Relaxed structures: F-43m InSb(110) on C2/c LuNbO4(110)

3 cells of InSb(110) on 3 of LuNbO4(110), with [001] along [1-12]; the film is strained by +0.7% and −1.7% in the plane and +0.4% along its normal. The learned potential PET-MAD placed the film on the substrate, for up to three pairs of terminations. DFT then relaxed up to 6 Å on each side of the interface, with the rest of the substrate held and the rest of the film rigid, and the same atoms of each slab alone.

The interface (30 In, 24 Lu, 24 Nb, 96 O and 30 Sb atoms), relaxed in r2SCAN+rVV10:
204
Lattice="2.6825 5.9421 0 -12.3742 5.9421 0 0 0 56" pbc="T T F"
O -8.516 5.854 7.335
O -3.497 5.854 7.335
O 1.522 5.854 7.335
Lu -4.893 4.217 7.868
Lu 0.125 4.217 7.868
Lu -7.23 10.159 7.868
O -4.036 2.188 7.952
O 0.983 2.188 7.952
O -6.372 8.131 7.952
O -1.455 2.716 8.27
O -8.81 8.658 8.27
O -3.791 8.658 8.27
Nb -0.227 0.863 8.6
Nb -7.582 6.805 8.6
Nb -2.563 6.805 8.6
O -11.254 5.486 8.954
O -6.235 5.486 8.954
O -1.216 5.486 8.954
O -8.856 4.271 9.625
O -3.837 4.271 9.625
O 1.181 4.271 9.625
Nb -2.637 2.808 9.757
Nb -9.993 8.75 9.757
Nb -4.974 8.75 9.757
O -1.354 0.99 10.196
O -8.71 6.932 10.196
O -3.691 6.932 10.196
O -11.182 7.546 10.645
O -6.163 7.546 10.645
O -1.144 7.546 10.645
O -6.51 3.544 11.024
O -1.491 3.544 11.024
Lu -10.258 5.479 11.04
Lu -5.239 5.479 11.04
Lu -0.22 5.479 11.04
O -8.846 9.486 11.024
Lu -0.367 1.994 12.219
O -4.136 3.907 12.235
O 0.883 3.907 12.235
Lu -7.722 7.936 12.219
Lu -2.703 7.936 12.219
O -6.473 9.849 12.235
O -11.79 5.833 12.653
O -6.771 5.833 12.653
O -1.752 5.833 12.653
O -9.28 6.447 12.948
O -4.262 6.447 12.948
O 0.757 6.447 12.948
Nb -7.918 4.52 13.454
Nb -2.899 4.52 13.454
Nb -10.254 10.462 13.454
O -1.688 3.146 13.756
O -9.043 9.088 13.756
O -4.024 9.088 13.756
O -4.283 2.074 14.172
O 0.736 2.074 14.172
O -6.62 8.016 14.172
Nb -10.427 6.642 14.474
Nb -5.408 6.642 14.474
Nb -0.39 6.642 14.474
O -9.065 4.714 14.98
O -4.046 4.714 14.98
O 0.973 4.714 14.98
O -6.555 5.328 15.275
O -1.536 5.328 15.275
O -8.892 11.27 15.275
O -1.861 1.321 15.736
Lu -5.581 3.226 15.689
Lu -0.563 3.226 15.689
O -9.216 7.264 15.736
O -4.197 7.264 15.736
Lu -7.918 9.168 15.689
O 0.562 1.666 16.833
O -6.793 7.608 16.833
O -1.774 7.608 16.833
Lu -8.091 5.703 16.88
Lu -3.072 5.703 16.88
Lu 1.947 5.703 16.88
O -7.117 3.601 17.294
O -2.098 3.601 17.294
O -9.454 9.543 17.294
O -4.608 4.215 17.59
O 0.411 4.215 17.59
O -6.944 10.157 17.59
Nb -3.245 2.288 18.095
Nb -10.6 8.23 18.095
Nb -5.582 8.23 18.095
O -9.389 6.855 18.398
O -4.37 6.855 18.398
O 0.649 6.855 18.398
O -11.985 5.784 18.814
O -6.966 5.784 18.814
O -1.947 5.784 18.814
Nb -5.755 4.409 19.116
Nb -0.736 4.409 19.116
Nb -8.091 10.351 19.116
O -4.392 2.482 19.622
O 0.627 2.482 19.622
O -6.729 8.424 19.622
O -1.879 3.089 19.915
O -9.234 9.04 19.925
O -4.213 9.029 19.914
Lu -0.923 0.998 20.332
O -9.546 5.038 20.342
O -4.502 5.027 20.322
Lu -8.272 6.934 20.328
Lu -3.254 6.931 20.332
O 0.485 5.034 20.359
Lu -3.419 3.45 21.501
O -7.157 5.358 21.478
O -2.128 5.356 21.503
Lu -10.768 9.423 21.528
Lu -5.761 9.397 21.499
O -9.511 11.332 21.505
O -2.437 1.393 21.947
O -9.823 7.349 21.901
O -4.787 7.332 21.913
O 0.06 2.04 22.305
O -7.282 7.915 22.285
O -2.258 7.916 22.272
Nb -10.99 6.099 22.746
Nb -6.01 6.093 22.75
Nb -0.978 6.089 22.765
O -4.781 4.647 22.884
O -7.172 10.554 22.915
O 0.22 4.632 23.006
O -4.795 9.391 23.531
O -2.404 3.467 23.582
O -9.795 9.398 23.603
Nb -3.462 8.043 23.813
Nb -1.067 2.147 23.872
Nb -8.434 8.043 23.869
O -7.216 6.183 24.202
O -2.17 6.204 24.229
O -12.222 6.264 24.186
O -9.637 6.707 24.547
O -4.627 6.702 24.542
O 0.45 6.776 24.571
Lu -8.76 4.68 24.703
Lu -3.753 4.72 24.666
Lu 1.357 4.763 24.74
O -5.198 3.075 25.032
O -7.492 8.934 25.137
O -0.164 3.076 25.319
Sb -3.495 2.148 27.227
Sb -11.733 5.939 27.306
In -0.682 2.491 27.466
Sb -7.456 4.199 27.495
In -9.076 6.42 28.054
In -4.775 4.428 28.245
Sb -0.033 4.253 29.708
In -1.161 6.875 29.775
In -9.688 10.876 29.835
Sb -8.319 8.377 29.888
In -5.545 8.795 29.854
Sb -3.974 6.439 29.958
Sb -3.383 2.365 32.169
In -0.621 2.863 32.169
Sb -7.508 4.345 32.169
In -4.746 4.844 32.169
Sb -11.633 6.326 32.169
In -8.87 6.825 32.169
Sb 0.02 4.345 34.487
Sb -4.104 6.326 34.487
In -1.342 6.825 34.486
Sb -8.229 8.307 34.487
In -5.467 8.805 34.486
In -9.591 10.786 34.486
Sb -3.383 2.365 36.804
In -0.621 2.863 36.804
Sb -7.508 4.345 36.804
In -4.746 4.844 36.804
Sb -11.633 6.326 36.804
In -8.87 6.825 36.804
Sb 0.02 4.345 39.122
Sb -4.104 6.326 39.122
In -1.342 6.825 39.121
Sb -8.229 8.307 39.122
In -5.467 8.805 39.121
In -9.591 10.786 39.121
Sb -3.383 2.365 41.44
In -0.621 2.863 41.439
Sb -7.508 4.345 41.44
In -4.746 4.844 41.439
Sb -11.633 6.326 41.44
In -8.87 6.825 41.439
Sb 0.02 4.345 43.757
Sb -4.104 6.326 43.757
In -1.342 6.825 43.757
Sb -8.229 8.307 43.757
In -5.467 8.805 43.757
In -9.591 10.786 43.757
Sb -3.366 2.408 46.04
Sb -7.491 4.389 46.04
Sb -11.616 6.37 46.04
In -0.6 2.914 46.134
In -4.725 4.895 46.134
In -8.85 6.876 46.134
In -1.529 6.386 47.828
In -5.654 8.367 47.828
In -9.778 10.348 47.828
Sb -0.062 4.153 48.648
Sb -4.186 6.133 48.648
Sb -8.311 8.114 48.648

The strained slab of F-43m InSb(110) alone (30 In and 30 Sb atoms), relaxed in r2SCAN+rVV10:
60
Lattice="2.6825 5.9421 0 -12.3742 5.9421 0 0 0 34.56" pbc="T T F"
Sb -3.498 2.184 6.578
Sb -7.622 4.162 6.577
Sb -11.745 6.147 6.58
In -0.841 2.444 7.412
In -4.966 4.425 7.412
In -9.087 6.404 7.412
In -1.333 6.898 9.093
In -5.457 8.879 9.092
In -9.582 10.859 9.093
Sb 0.022 4.406 9.206
Sb -4.103 6.387 9.206
Sb -8.227 8.367 9.206
Sb -3.405 2.377 11.485
In -0.642 2.876 11.485
Sb -7.53 4.358 11.485
In -4.767 4.857 11.485
Sb -11.654 6.339 11.485
In -8.892 6.838 11.485
Sb -0.001 4.358 13.803
Sb -4.126 6.339 13.803
In -1.364 6.838 13.803
Sb -8.251 8.319 13.803
In -5.488 8.818 13.803
In -9.613 10.799 13.803
Sb -3.405 2.377 16.12
In -0.642 2.876 16.12
Sb -7.53 4.358 16.12
In -4.767 4.857 16.12
Sb -11.654 6.339 16.12
In -8.892 6.838 16.12
Sb -0.001 4.358 18.438
Sb -4.126 6.339 18.438
In -1.364 6.838 18.438
Sb -8.251 8.319 18.438
In -5.488 8.818 18.438
In -9.613 10.799 18.438
Sb -3.405 2.377 20.756
In -0.642 2.876 20.755
Sb -7.53 4.358 20.756
In -4.767 4.857 20.755
Sb -11.654 6.339 20.756
In -8.892 6.838 20.755
Sb -0.001 4.358 23.073
Sb -4.126 6.339 23.073
In -1.364 6.838 23.073
Sb -8.251 8.319 23.073
In -5.488 8.818 23.073
In -9.613 10.799 23.073
Sb -3.388 2.421 25.356
Sb -7.513 4.402 25.356
Sb -11.637 6.383 25.356
In -0.622 2.927 25.45
In -4.747 4.908 25.45
In -8.872 6.888 25.45
In -1.551 6.399 27.144
In -5.675 8.38 27.144
In -9.8 10.361 27.144
Sb -0.083 4.165 27.964
Sb -4.208 6.146 27.964
Sb -8.333 8.127 27.964
